Relaxed structures: F-43m BN(110) on Fm-3m LiF(100)

5 cells of BN(110) on 6 of LiF(100), with [1-11] along [01-3]; the film is strained by +4.2% and −1.7% in the plane and −0.6% along its normal. The learned potential PET-MAD placed the film on the substrate, for up to three pairs of terminations. DFT then relaxed up to 6 Å on each side of the interface, with the rest of the substrate held and the rest of the film rigid, and the same atoms of each slab alone.

The interface (B55F54Li54N55), relaxed in r2SCAN+rVV10:
218
Lattice="2.8046 5.6093 0 -5.6093 5.6093 0 0 0 44.8" pbc="T T F"
F -1.398 1.402 6.823
F -4.202 4.207 6.823
F -1.398 4.207 6.823
F 1.407 4.207 6.823
F -4.202 7.011 6.823
F -1.398 7.011 6.823
Li -2.803 2.803 6.905
Li 0.001 2.803 6.905
Li -5.608 5.607 6.905
Li -2.803 5.607 6.905
Li 0.001 5.607 6.905
Li -2.803 8.412 6.905
Li -1.398 1.404 8.839
F -2.802 2.804 8.85
F 0.003 2.804 8.85
Li -4.203 4.209 8.839
Li -1.398 4.209 8.839
Li 1.407 4.209 8.839
F -5.607 5.609 8.85
F -2.802 5.609 8.85
F 0.003 5.609 8.85
Li -4.203 7.013 8.839
Li -1.398 7.013 8.839
F -2.802 8.413 8.85
Li 0 0 10.839
F -1.402 1.402 10.839
Li -2.805 2.805 10.839
Li 0 2.805 10.839
F -4.207 4.207 10.839
F -1.402 4.207 10.839
F 1.402 4.207 10.839
Li -2.805 5.609 10.839
Li 0 5.609 10.839
F -4.207 7.012 10.839
F -1.402 7.012 10.839
Li -2.805 8.414 10.839
F 0 0 12.822
Li -1.402 1.402 12.822
F -2.805 2.805 12.822
F 0 2.805 12.822
Li -4.207 4.207 12.822
Li -1.402 4.207 12.822
Li 1.402 4.207 12.822
F -2.805 5.609 12.822
F 0 5.609 12.822
Li -4.207 7.012 12.822
Li -1.402 7.012 12.822
F -2.805 8.414 12.822
Li 0 0 14.805
F -1.402 1.402 14.805
Li -2.805 2.805 14.805
Li 0 2.805 14.805
F -4.207 4.207 14.805
F -1.402 4.207 14.805
F 1.402 4.207 14.805
Li -2.805 5.609 14.805
Li 0 5.609 14.805
F -4.207 7.012 14.805
F -1.402 7.012 14.805
Li -2.805 8.414 14.805
F 0 0 16.788
Li -1.402 1.402 16.788
F -2.805 2.805 16.788
F 0 2.805 16.788
Li -4.207 4.207 16.788
Li -1.402 4.207 16.788
Li 1.402 4.207 16.788
F -2.805 5.609 16.788
F 0 5.609 16.788
Li -4.207 7.012 16.788
Li -1.402 7.012 16.788
F -2.805 8.414 16.788
F -4.209 7.01 18.739
Li -0.017 2.811 18.777
F -1.403 4.201 18.781
F 1.406 4.21 18.787
Li -2.789 5.596 18.769
Li -0.004 5.609 18.793
Li 2.792 5.599 18.777
F -1.402 7.016 18.777
F 1.403 6.999 18.786
Li -2.792 8.428 18.769
Li 0.003 8.406 18.795
F -1.406 9.818 18.783
Li -4.209 7.013 20.602
F 0.015 2.762 20.747
F -2.823 5.634 20.73
Li -1.366 1.406 20.809
F -2.801 2.801 20.786
Li -1.394 4.189 20.83
Li 1.36 4.164 20.793
Li -4.154 4.263 20.783
F -5.565 5.636 20.832
F -0.017 5.597 20.779
Li -1.452 6.983 20.778
F -2.828 8.407 20.769
F 1.426 4.136 22.704
Li 0.003 5.592 22.704
F -1.569 7.048 22.72
Li -0.023 8.336 22.705
Li -2.683 8.595 22.686
F -4.114 4.255 22.751
F 1.351 6.952 22.762
F -1.36 4.214 22.881
Li 2.728 5.502 22.859
Li -2.659 5.505 23.245
Li -0.193 2.789 23.387
F -4.69 6.907 24.045
N -1.258 2.778 25.427
N 0.961 3.879 25.44
N -2.899 6.089 25.387
B -4.406 6.256 25.369
N -0.679 7.255 25.429
N -2.395 10.582 25.405
B 1.802 5.041 25.634
B -2.115 7.281 25.62
B -2.686 2.825 25.651
B -0.454 3.955 25.669
N 0.731 1.58 26.605
B -0.782 1.838 26.601
B 1.439 2.94 26.598
N -3.206 3.847 26.615
N -0.957 4.974 26.632
B -2.492 5.224 26.596
N 1.297 6.08 26.614
B -0.225 6.334 26.609
N -2.637 8.313 26.603
B -1.935 9.706 26.58
N -1.224 2.692 27.932
B -2.765 2.966 27.945
N 1.021 3.808 27.934
B 1.734 5.201 27.945
N -2.909 6.055 27.923
B -4.45 6.341 27.902
N -0.661 7.179 27.932
B -2.206 7.448 27.938
N -2.341 10.544 27.925
B -0.516 4.085 27.951
N 0.739 1.572 29.187
B -0.803 1.852 29.187
B 1.44 2.974 29.187
N -3.187 3.816 29.187
N -0.944 4.938 29.187
B -2.486 5.218 29.187
N 1.3 6.059 29.187
B -0.242 6.34 29.187
N -2.626 8.303 29.187
B -1.925 9.705 29.187
N -1.224 2.694 30.456
B -2.767 2.974 30.456
N 1.02 3.816 30.456
B -0.523 4.096 30.456
B 1.721 5.218 30.456
N -2.907 6.059 30.456
B -4.449 6.34 30.456
N -0.663 7.181 30.456
B -2.206 7.462 30.456
N -2.346 10.547 30.456
N 0.739 1.572 31.725
B -0.803 1.852 31.725
B 1.44 2.974 31.725
N -3.187 3.816 31.725
N -0.944 4.938 31.725
B -2.486 5.218 31.725
N 1.3 6.059 31.725
B -0.242 6.34 31.725
N -2.626 8.303 31.725
B -1.925 9.705 31.725
N -1.224 2.694 32.995
B -2.767 2.974 32.995
N 1.02 3.816 32.995
B -0.523 4.096 32.995
B 1.721 5.218 32.995
N -2.907 6.059 32.995
B -4.449 6.34 32.995
N -0.663 7.181 32.995
B -2.206 7.462 32.995
N -2.346 10.547 32.995
N 0.739 1.572 34.264
B -0.803 1.852 34.264
B 1.44 2.974 34.264
N -3.187 3.816 34.264
N -0.944 4.938 34.264
B -2.486 5.218 34.264
N 1.3 6.059 34.264
B -0.242 6.34 34.264
N -2.626 8.303 34.264
B -1.925 9.705 34.264
N -1.224 2.692 35.519
B -2.764 2.968 35.504
N 1.02 3.813 35.519
B -0.52 4.09 35.504
B 1.724 5.212 35.504
N -2.907 6.057 35.519
B -4.446 6.333 35.504
N -0.663 7.179 35.519
B -2.203 7.455 35.504
N -2.346 10.544 35.519
N 0.725 1.597 36.834
B -0.801 1.846 36.85
B 1.443 2.967 36.85
N -3.201 3.841 36.834
N -0.957 4.963 36.834
B -2.484 5.211 36.85
N 1.286 6.085 36.834
B -0.24 6.333 36.85
N -2.64 8.328 36.834
B -1.923 9.699 36.85
B -2.682 2.804 37.812
B -0.438 3.926 37.812
B 1.805 5.048 37.812
B -4.365 6.17 37.812
B -2.121 7.291 37.812
N -1.255 2.756 38.025
N 0.989 3.878 38.025
N -2.938 6.122 38.025
N -0.694 7.244 38.025
N -2.377 10.609 38.025
